Relaxed surfaces of YGa3Te6 (P-31c)

Miller indices refer to the conventional cell with roughly a = 12.0 Å, c = 6.7 Å. A slab's termination, or an adsorbate's site, needn't be the most stable one. Unless it was free, the lattice is the bulk crystal's, which may come from another functional.

A (3-1-21) slab (24 Ga, 48 Te and 8 Y atoms), relaxed in r2SCAN+rVV10:
80
Lattice="13.522 0 0 1.5488 17.7563 0 0 0 27.6479" pbc="T T F"
Te 2.757 2.701 7.521
Te 1.528 17.206 7.549
Ga 0.33 1.859 7.901
Te 13.563 13.401 8.107
Te 11.88 9.337 8.407
Te 7.306 17.082 8.585
Y 4.364 17.499 8.629
Ga 13.765 10.947 8.711
Ga 6.93 1.504 8.827
Te 6.158 4.007 8.817
Te 9.676 6.354 8.826
Te 2.212 6.763 8.776
Te 9.468 1.665 8.892
Te 4.545 14.468 9.017
Y 12.71 6.641 9.259
Te 2.745 10.669 9.408
Ga 1.907 4.221 9.5
Ga 2.21 13.34 9.479
Te 12.83 3.527 9.574
Ga 8.748 4.022 9.622
Te 5.788 7.413 10.955
Ga 3.218 6.758 11.221
Te 1.974 0.293 11.446
Ga 9.927 6.608 11.457
Ga 4.046 15.39 11.456
Y 5.919 4.449 11.842
Te 2.829 4.209 11.944
Te 1.78 14.213 11.991
Te 12.817 11.308 12.127
Te 12.532 6.595 12.223
Te 9.228 9.031 12.159
Te 5.452 11.458 12.23
Te 8.96 4.335 12.292
Te 6.449 1.448 12.412
Y 2.389 11.224 12.393
Ga 4.191 0.209 12.841
Ga 11.791 9.033 12.874
Te 6.262 15.35 12.853
Ga 5.077 8.918 12.991
Te 2.497 8.248 13.249
Te 9.023 12.177 14.399
Ga 6.443 11.507 14.657
Ga 5.781 2.46 14.807
Te 5.259 5.075 14.795
Ga 13.252 11.392 14.774
Te 3.522 1.221 15.236
Y 9.132 9.201 15.255
Te 6.069 8.967 15.418
Te 12.511 13.83 15.425
Te 2.56 16.09 15.356
Te 12.226 9.117 15.521
Te 2.293 11.394 15.489
Te 9.741 6.212 15.657
Te 8.692 16.216 15.704
Y 5.601 15.976 15.805
Te 7.998 2.375 16.202
Ga 7.475 5.035 16.192
Ga 1.594 13.817 16.191
Ga 8.303 13.667 16.426
Te 5.733 13.012 16.693
Ga 2.773 16.403 18.026
Ga 9.614 16.204 18.148
Te 12.213 16.898 18.074
Ga 9.31 7.085 18.169
Te 8.775 9.756 18.239
Y 12.333 13.784 18.389
Te 6.976 5.957 18.631
Te 0.504 1.004 18.756
Ga 3.042 1.165 18.821
Te 1.845 14.071 18.822
Te 5.363 16.418 18.831
Ga 11.277 9.478 18.937
Te 9.309 13.662 18.872
Y 7.157 2.926 19.019
Te 4.215 3.343 19.063
Te 13.163 11.088 19.241
Te 11.48 7.024 19.541
Ga 9.642 0.809 19.747
Te 9.993 3.219 20.099
Te 8.764 17.724 20.127

A (3-1-21) slab (24 Ga, 48 Te and 8 Y atoms), relaxed in r2SCAN+rVV10:
80
Lattice="13.522 0 0 1.5488 17.7563 0 0 0 28.7246" pbc="T T F"
Te 11.457 5.043 7.546
Te 1.15 12.174 7.596
Te 4.663 15.003 7.727
Te 10.522 14.734 7.774
Te 9.527 0.915 8.274
Te 7.753 11.436 8.315
Y 7.534 14.334 8.305
Ga 9.874 3.384 8.527
Ga 3.303 12.934 8.5
Ga 10.029 12.355 8.787
Ga 10.97 6.08 9.896
Te 14.222 15.567 9.877
Te 10.593 8.658 9.981
Ga 11.684 14.896 10.19
Ga 4.907 14.919 10.493
Te 8.827 4.62 10.612
Y 14.328 12.529 10.62
Te 11.285 12.315 10.994
Te 3.935 12.543 10.99
Te 6.144 1.811 11.086
Te 12.329 1.879 11.089
Y 9.233 1.613 11.174
Te 7.479 14.859 11.204
Te 4.128 17.275 11.175
Te 1.412 9.627 11.325
Te 13.116 5.834 11.49
Ga 12.566 8.452 11.593
Ga 13.521 17.123 11.881
Ga 6.702 17.326 11.912
Te 10.929 16.412 12.156
Te 2.415 2.611 13.234
Ga 13.347 1.96 13.485
Te 13.729 13.239 13.58
Ga 6.577 1.898 13.717
Ga 14.237 10.613 13.673
Te 11.981 9.372 14.092
Te 9.509 6.493 14.198
Te 9.172 1.789 14.296
Te 14.485 17.193 14.313
Y 4.028 17.489 14.304
Te 5.899 4.318 14.429
Y 12.592 6.375 14.42
Te 2.135 6.67 14.411
Te 7.11 17.37 14.526
Te 4.639 14.491 14.633
Ga 8.494 4.209 15.008
Te 2.89 10.624 15.145
Ga 2.383 13.251 15.051
Ga 1.724 4.147 15.24
Te 12.656 3.496 15.49
Te 5.69 7.452 16.569
Ga 9.918 6.537 16.813
Ga 3.098 6.741 16.844
Ga 4.054 15.412 17.131
Te 1.955 0.273 17.235
Te 1.686 14.236 17.399
Te 12.492 6.588 17.55
Te 9.14 9.004 17.521
Te 2.742 4.228 17.636
Te 8.927 4.296 17.638
Y 5.838 4.494 17.551
Te 12.685 11.32 17.735
Te 5.335 11.548 17.73
Te 6.244 1.487 18.113
Y 2.292 11.334 18.104
Ga 11.713 8.945 18.231
Ga 4.935 8.968 18.534
Te 6.026 15.205 18.744
Ga 4.101 0.027 18.829
Te 2.398 8.296 18.848
Ga 6.591 11.508 19.938
Ga 5.196 2.723 20.198
Ga 13.316 10.929 20.225
Y 9.086 9.529 20.42
Te 8.867 12.427 20.409
Te 5.544 5.192 20.45
Te 11.956 8.86 20.998
Te 6.098 9.129 20.951
Te 1.948 11.69 21.129
Te 3.614 1.064 21.179

A (30-31) slab (24 Ga, 48 Te and 8 Y atoms), relaxed in r2SCAN+rVV10:
80
Lattice="11.743 0 0 5.8715 22.5376 0 0 0 28.7587" pbc="T T F"
Te 10.977 3.684 7.406
Te 8.927 7.554 7.719
Te 15.847 18.47 8.558
Ga 10.034 5.546 8.8
Te 4.366 14.144 9.222
Te 13.205 6.894 9.31
Y 12.118 1.92 9.457
Ga 5.195 16.452 9.647
Te 3.494 10.6 9.692
Ga 3.144 5.068 10.087
Te 7.173 21.633 10.066
Ga 8.994 8.262 10.19
Te 3.056 2.592 10.362
Ga 5.587 19.529 10.358
Te 5.267 6.351 10.589
Te 11.013 9.992 10.63
Ga 3.454 8.172 10.675
Y 5.93 12.156 10.77
Te 7.25 17.456 10.911
Te 8.645 13.545 10.965
Te 9.423 5.837 11.331
Te 10.173 1.966 11.693
Te 7.151 9.462 11.663
Y 11.934 7.44 12.078
Ga 9.157 11.146 12.07
Ga 14.617 11.102 12.225
Te 12.819 13.007 12.28
Ga 5.825 22.352 12.266
Te 15.948 20.324 12.513
Te 14.967 16.626 12.606
Te 2.755 8.695 13.225
Te 1.639 4.994 13.342
Ga 11.792 2.933 13.528
Ga 8.712 14.193 13.516
Ga 14.827 14.2 13.546
Te 4.903 12.308 13.56
Y 5.845 17.945 13.591
Te 10.726 15.928 13.775
Te 1.509 0.793 14.141
Te 8.433 19.509 14.139
Te 10.234 7.978 14.618
Te 9.182 11.799 14.62
Te 6.889 15.38 14.984
Ga 11.694 5.838 15.23
Y 11.769 13.363 15.168
Ga 8.902 17.116 15.243
Ga 14.53 17.109 15.213
Te 12.711 19 15.199
Te 10.104 3.776 15.416
Te 8.988 0.076 15.533
Te 13.41 10.984 16.245
Te 14.39 14.682 16.153
Ga 11.79 8.957 16.493
Te 4.796 18.301 16.479
Ga 14.74 20.206 16.533
Y 11.553 1.331 16.681
Ga 8.458 20.162 16.689
Te 13.313 6.805 17.066
Te 10.463 21.846 17.095
Te 2.32 2.933 17.428
Te 10.365 13.852 17.847
Te 8.97 17.763 17.794
Y 11.684 19.152 17.989
Ga 8.289 0.599 18.084
Te 6.601 21.317 18.129
Te 6.476 2.42 18.17
Te 8.687 6.179 18.397
Ga 12.028 11.78 18.401
Ga 2.749 0.508 18.569
Ga 8.599 3.703 18.672
Te 10.442 9.675 18.693
Ga 12.42 14.856 19.111
Te 14.12 20.708 19.066
Y 11.368 6.851 19.301
Te 10.281 1.877 19.449
Te 13.248 17.164 19.536
Ga 1.709 3.225 19.958
Te 13.51 12.839 20.2
Te 2.816 1.217 21.039
Te 12.509 5.086 21.353

A (10-10) slab (6 Ga, 12 Te and 2 Y atoms), relaxed in r2SCAN+rVV10 with the first 7 atoms held:
20
Lattice="6.7042 0 0 0 11.743 0 0 0 23.6934" pbc="T T F"
Te 0.072 4.846 10.391
Te 3.28 6.897 10.391
Y 5.028 0 11.362
Te 3.424 2.608 11.683
Te 6.632 9.135 11.683
Te 6.632 1.583 13.459
Te 3.424 10.16 13.459
Te 3.213 3.376 7.589
Te 0.139 8.367 7.589
Y 1.676 5.872 8.215
Te 6.598 1.052 8.858
Te 3.459 10.691 8.858
Ga 4.978 3.059 9.581
Ga 5.078 8.684 9.581
Ga 1.664 2.738 9.773
Ga 1.688 9.005 9.773
Ga 1.676 0 14.778
Ga 5.028 0 14.985
Te 3.288 1.529 16.075
Te 0.064 10.214 16.075

A (21-31) slab (24 Ga, 48 Te and 8 Y atoms), relaxed in r2SCAN+rVV10:
80
Lattice="13.522 0 0 -1.5488 17.7563 0 0 0 30.8398" pbc="T T F"
Te 13.144 0.098 7.974
Te 9.559 1.741 8.545
Te 5.791 4.084 8.453
Te 10.547 12.001 8.824
Te -0.357 4.53 8.93
Te 12.404 8.034 9.126
Ga -0.134 2.039 9.459
Ga 7.455 2.555 9.619
Ga 12.065 10.348 10.001
Y 9.567 17.626 10.245
Ga 5.151 4.357 10.92
Te 9.441 5.146 10.931
Y 0.829 6.648 10.874
Ga 11 13.14 11.08
Ga 11.852 4.239 11.264
Te 11.563 15.66 11.553
Te -0.311 11.763 11.867
Te 12.61 1.833 11.994
Te 6.328 2.143 11.952
Te 2.718 4.473 11.951
Te 6.125 6.646 11.971
Te 2.54 8.892 11.96
Te 9.625 9.183 12.211
Te 7.36 16.72 12.208
Te 8.904 12.843 12.766
Ga 10.324 6.766 12.87
Ga 3.725 6.694 12.993
Ga 9.484 15.365 13.141
Te 12.749 5.834 13.244
Y 7.707 4.441 13.414
Y 11.133 11.176 14.028
Te 6.056 9.935 14.311
Ga 9.381 0.215 14.466
Ga 1.746 9.024 14.47
Ga 8.446 8.921 14.619
Te 9.869 2.764 14.839
Te 9.134 6.48 15.25
Te -0.952 13.556 15.348
Te 2.672 11.371 15.364
Te 9.983 16.661 15.369
Te 5.54 3.764 15.471
Te 2.953 6.869 15.492
Te -0.671 9.054 15.476
Te 6.389 13.945 15.59
Te 5.655 17.661 16.001
Ga 7.077 11.504 16.221
Ga 7.692 2.453 16.374
Ga 0.255 11.401 16.37
Te 9.467 10.49 16.529
Y 4.391 9.249 16.811
Y 7.816 15.984 17.426
Te 2.774 14.591 17.596
Ga 6.039 5.06 17.699
Ga 11.798 13.731 17.847
Ga 5.2 13.659 17.97
Te 6.619 7.582 18.074
Te 8.164 3.705 18.632
Te 5.899 11.242 18.629
Te 4.462 0.836 18.846
Te 10.744 0.526 18.888
Te -0.538 11.533 18.879
Te 9.399 13.779 18.869
Te -0.716 15.952 18.889
Te 2.313 8.662 18.973
Te 3.96 4.765 19.287
Ga 3.671 16.186 19.576
Ga 4.524 7.285 19.76
Te 6.083 15.279 19.909
Ga 10.372 16.068 19.92
Y 1.172 13.777 19.966
Y 5.956 2.799 20.595
Ga 3.459 10.077 20.839
Ga 9.617 0.114 21.221
Ga 3.685 0.63 21.38
Te 3.12 12.391 21.714
Te 2.358 15.895 21.91
Te 4.976 8.424 22.016
Te 7.514 0.927 22.295
Te 9.732 16.341 22.387
Te 3.928 2.57 22.866

A (20-21) slab (18 Ga, 36 Te and 6 Y atoms), relaxed in r2SCAN+rVV10:
60
Lattice="11.743 0 0 5.8715 16.8289 0 0 0 28.5221" pbc="T T F"
Te 7.536 16.47 7.719
Te 3.44 3.597 8.69
Te 4.275 7.128 8.994
Te 4.384 11.529 9.019
Te 15.216 15.342 9.141
Ga 2.937 1.122 9.2
Ga 8.964 0.935 9.401
Te 10.899 2.653 9.548
Ga 5.261 9.282 9.784
Y 5.876 4.898 10.072
Y 5.998 16.497 10.327
Te 8.599 6.17 10.52
Te 6.977 2.043 10.595
Ga 5.808 12.134 11.073
Ga 9.086 3.621 11.186
Te 7.333 9.878 11.249
Ga 2.862 3.556 11.322
Te 7.521 14.088 11.412
Te 12.795 5.402 11.697
Te 2.676 0.991 11.787
Te 3.241 8.895 12.694
Te 4.886 4.483 12.844
Te 16.148 16.753 13.029
Ga 3.058 6.344 13.176
Ga 8.692 6.332 13.161
Te 16.004 12.515 13.254
Ga 5.889 14.569 13.451
Te 10.719 7.996 13.674
Te 9.154 3.779 13.798
Y 5.86 10.001 13.92
Y 11.755 5.219 14.602
Te 8.461 11.442 14.724
Te 6.896 7.225 14.848
Ga 11.726 0.652 15.071
Te 1.61 2.706 15.268
Ga 14.556 8.877 15.346
Ga 8.922 8.889 15.362
Te 7.338 15.297 15.493
Te 12.728 10.737 15.678
Te 2.631 6.326 15.828
Te 14.939 14.229 16.735
Te 4.819 9.818 16.825
Te 10.094 1.132 17.11
Ga 14.752 11.665 17.2
Te 10.282 5.343 17.273
Ga 8.529 11.6 17.336
Ga 11.807 3.087 17.449
Te 10.637 13.178 17.927
Te 9.016 9.051 18.002
Y 5.745 15.552 18.195
Y 11.738 10.323 18.45
Ga 12.353 5.939 18.738
Te 6.716 12.568 18.974
Ga 8.651 14.286 19.121
Ga 14.677 14.099 19.322
Te 8.27 16.708 19.381
Te 1.488 3.691 19.503
Te 13.34 8.093 19.528
Te 14.174 11.624 19.832
Te 15.95 15.579 20.803

A (2-1-11) slab (18 Ga, 36 Te and 6 Y atoms), relaxed in r2SCAN+rVV10:
60
Lattice="13.522 0 0 -1.7751 13.405 0 0 0 27.9637" pbc="T T F"
Te 5.035 3.487 7.531
Te 4.308 10.157 7.528
Te 8.232 0.627 8.128
Te 10.822 3.26 8.306
Te 7.651 6.768 8.278
Y 7.89 3.678 8.548
Ga 5.265 5.738 8.508
Ga 4.483 12.433 8.465
Ga 11.943 5.313 9.159
Te 0.951 5.539 9.229
Te 11.095 7.686 9.833
Y 4.062 9.888 10.53
Te 1.001 10.069 10.499
Te 4.302 6.799 10.645
Ga 0.174 7.577 10.597
Ga 6.865 7.672 10.629
Te 7.158 10.302 10.573
Ga 7.606 0.899 10.735
Te 3.566 12.98 10.852
Te 7.083 3.434 11.425
Te 9.814 0.439 12.055
Te 11.54 4.284 12.634
Te 10.815 10.389 12.718
Ga 9.298 2.964 12.754
Y 10.939 7.322 12.869
Ga 8.232 9.697 12.878
Te 7.859 7.035 12.961
Ga 1.443 9.53 13.051
Te 0.453 7.116 13.245
Te 4.051 9.29 13.582
Te 0.822 11.701 14.381
Te 6.194 0.47 14.719
Ga 3.43 11.462 14.912
Te 12.311 0.551 15.003
Y 9.231 0.264 15.095
Ga 10.162 11.294 15.086
Ga 10.872 4.622 15.21
Te 7.58 10.602 15.246
Te 8.629 3.302 15.329
Te 10.356 7.147 15.908
Te -0.435 4.153 16.538
Te 1.307 8.012 17.112
Ga 12.563 6.688 17.229
Te 2.346 0.787 17.319
Ga 11.53 13.319 17.335
Ga 6.474 0.009 17.367
Te 11.237 10.689 17.391
Y 0.811 11.103 17.434
Te 3.872 10.923 17.465
Te 7.3 13.306 18.131
Te 5.697 2.048 18.735
Ga 8.227 2.273 18.805
Y 12.28 3.908 19.416
Ga 1.383 1.848 19.455
Ga 0.39 8.558 19.498
Te 12.519 0.818 19.685
Te 9.348 4.326 19.658
Te 11.938 6.96 19.836
Te 1.613 4.099 20.433
Te 0.565 10.834 20.435

A (11-20) slab (12 Ga, 24 Te and 4 Y atoms), relaxed in r2SCAN+rVV10:
40
Lattice="6.7042 0 0 0 20.3395 0 0 0 26.765" pbc="T T F"
Te 0.138 2.912 7.764
Te 3.49 17.427 7.764
Ga 4.771 3.751 8.786
Ga 1.419 16.588 8.786
Te 3.396 1.256 8.862
Te 0.044 19.084 8.862
Te 3.443 5.725 9.36
Te 0.091 14.614 9.36
Y 1.654 3.518 10.322
Y 5.006 16.822 10.322
Ga 5.061 0.092 10.542
Ga 1.709 20.248 10.542
Te 0.064 5.838 11.496
Te 3.416 14.501 11.496
Te 0.082 1.359 12.02
Te 3.434 18.981 12.02
Te 3.269 3.079 12.962
Te 6.621 17.26 12.962
Ga 5.02 5.007 13.258
Ga 1.668 15.333 13.258
Ga 1.685 5.163 13.507
Ga 5.037 15.177 13.507
Te 3.435 7.091 13.803
Te 0.083 13.249 13.803
Te 6.622 8.811 14.745
Te 3.27 11.528 14.745
Te 6.64 4.331 15.27
Te 3.288 16.008 15.27
Ga 1.644 10.078 16.223
Ga 4.996 10.261 16.223
Y 5.05 6.652 16.443
Y 1.698 13.687 16.443
Te 3.261 4.444 17.406
Te 6.613 15.895 17.406
Te 3.308 8.914 17.903
Te 6.66 11.426 17.903
Ga 1.933 6.419 17.979
Ga 5.285 13.921 17.979
Te 6.566 7.258 19.001
Te 3.214 13.082 19.001

A (11-21) slab (18 Ga, 36 Te and 6 Y atoms), relaxed in r2SCAN+rVV10:
60
Lattice="13.522 0 0 -1.7751 13.405 0 0 0 30.8376" pbc="T T F"
Te 1.093 3.304 7.761
Te 11.106 1.804 8.814
Te 5.516 13.016 9.413
Ga 1.276 1.737 9.65
Te -0.694 12.614 9.788
Te 2.909 10.162 9.946
Y 12.633 4.054 9.958
Ga 9.047 1.297 10.14
Ga 1.062 8.556 10.263
Te 1.292 6.095 10.876
Te 12.244 9.259 11.194
Te 10.507 5.432 11.714
Ga 4.965 13.376 11.894
Y 1.014 11.289 12.022
Te 9.259 12.453 12.032
Ga 13.438 0.04 12.058
Te 0.642 2.572 12.094
Te 8.035 2.32 12.326
Ga -0.851 6.892 12.258
Te 4.375 0.26 13.02
Te 5.932 11.367 13.415
Te 2.305 9.256 13.931
Ga 11.019 4.764 14.217
Y 9.376 0.386 14.269
Te 9.525 8.919 14.301
Ga 10.272 11.423 14.308
Te -0.836 12.416 14.281
Ga 3.542 11.589 14.442
Te -0.345 6.261 14.737
Te 11.54 2.397 15.2
Te 8.856 5.448 15.638
Te 7.219 1.584 16.101
Ga 1.557 9.661 16.395
Ga 8.349 9.826 16.529
Te 9.097 12.33 16.536
Ga 9.377 3.08 16.62
Y 11.02 7.458 16.568
Te 5.935 8.834 16.556
Te 2.794 11.994 16.907
Te -0.832 9.882 17.423
Te 2.499 7.584 17.818
Te 12.361 5.524 18.512
Ga 7.725 0.953 18.58
Te 6.232 5.273 18.744
Ga 6.958 7.805 18.779
Te 9.362 8.796 18.805
Y 4.085 9.96 18.816
Ga 0.134 7.874 18.943
Te 9.889 2.412 19.124
Te 6.377 11.991 19.644
Te 5.582 1.75 19.962
Ga 4.037 12.694 20.575
Ga 11.349 6.548 20.697
Y 7.763 3.79 20.88
Te 2.19 11.088 20.892
Te 5.793 8.635 21.05
Ga 5.598 6.107 21.187
Te -0.417 8.233 21.424
Te 9.29 6.041 22.024
Te 5.781 4.54 23.077

A (10-11) slab (12 Ga, 24 Te and 4 Y atoms), relaxed in r2SCAN+rVV10:
40
Lattice="11.743 0 0 5.8715 12.1808 0 0 0 27.1726" pbc="T T F"
Te 7.425 9.985 7.517
Te 7.217 2.54 8.532
Te 15.136 8.31 8.59
Ga 8.637 10.951 9.417
Ga 6.307 4.562 9.617
Ga 14.67 10.486 9.66
Te 3.157 1.27 9.799
Y 5.909 9.154 9.992
Te 16.572 12.151 10.248
Te 7.648 6.622 10.284
Y 5.907 1.715 11.119
Te 4.355 4.44 11.349
Te 12.766 10.997 11.296
Te 8.465 9.916 11.798
Ga 8.984 0.322 12.213
Ga 2.781 0.307 12.269
Ga 5.91 6.333 12.321
Te 8.435 2.923 12.44
Te 4.388 8.478 12.685
Te 0.996 1.906 13.304
Te 4.876 0.673 13.869
Te 7.355 6.282 14.488
Te 15.051 11.837 14.732
Ga 3.09 2.273 14.903
Ga 5.833 8.427 14.851
Ga 8.63 2.257 14.959
Te 3.278 4.844 15.375
Te 7.388 10.32 15.823
Te 10.72 3.763 15.876
Y 11.707 0.864 16.054
Te 6.915 2.609 16.925
Te 4.095 8.138 16.889
Y 5.834 5.606 17.18
Te 2.715 1.309 17.374
Ga 8.816 4.274 17.512
Ga 5.437 10.198 17.556
Ga 3.106 3.809 17.756
Te 10.398 0.039 18.641
Te 8.351 6.45 18.582
Te 4.318 4.774 19.656

A (21-30) slab (18 Ga, 36 Te and 6 Y atoms), relaxed in r2SCAN+rVV10 with the first 24 atoms held:
60
Lattice="6.7042 0 0 0 31.0692 0 0 0 26.9502" pbc="T T F"
Ga 5.028 6.553 11.432
Te 3.424 8.7 11.494
Te 3.28 4.616 11.613
Ga 1.676 6.763 11.675
Te 3.28 13.175 11.677
Te 3.424 26.668 11.736
Te 6.632 10.638 12.165
Y 1.676 15.535 12.834
Te 6.632 29.659 12.772
Ga 1.676 27.793 13.323
Ga 5.028 12.363 13.445
Te 0.072 18.104 13.384
Ga 1.676 12.048 13.505
Te 6.632 6.307 13.566
Ga 5.028 27.688 13.627
Y 5.028 8.877 14.116
Te 0.072 25.822 14.178
Te 0.072 13.774 14.785
Te 3.28 28.813 15.214
Te 3.424 11.236 15.273
Ga 5.028 17.649 15.276
Te 3.424 19.796 15.338
Te 3.28 15.712 15.456
Ga 1.676 17.859 15.518
Te 3.309 28.628 7.717
Te 3.135 2.166 7.841
Te 3.417 16.001 7.929
Te 6.561 30.612 8.237
Te 6.65 18.719 9.111
Y 1.574 4.284 9.31
Ga 1.958 27.379 9.324
Te 0.098 6.858 9.434
Ga 4.918 1.178 9.555
Ga 1.671 16.877 9.592
Ga 1.605 0.843 9.66
Ga 5.042 16.802 9.769
Te 6.616 26.124 9.796
Y 5.115 28.731 10.155
Te 0.042 14.853 10.395
Te 6.663 2.533 11.013
Te 3.38 0.002 11.379
Te 3.323 17.751 11.603
Te 3.381 6.661 15.348
Te 3.324 24.409 15.571
Te 0.041 21.878 15.938
Te 6.662 9.558 16.555
Y 1.59 26.75 16.795
Ga 1.662 7.61 17.182
Te 0.088 29.357 17.154
Ga 5.1 23.569 17.29
Ga 5.033 7.534 17.358
Ga 1.786 23.233 17.395
Te 6.607 17.554 17.516
Y 5.13 20.128 17.64
Ga 4.746 28.102 17.626
Te 0.055 5.692 17.839
Te 0.144 24.869 18.713
Te 3.287 8.411 19.022
Te 3.569 22.245 19.109
Te 3.395 26.852 19.234
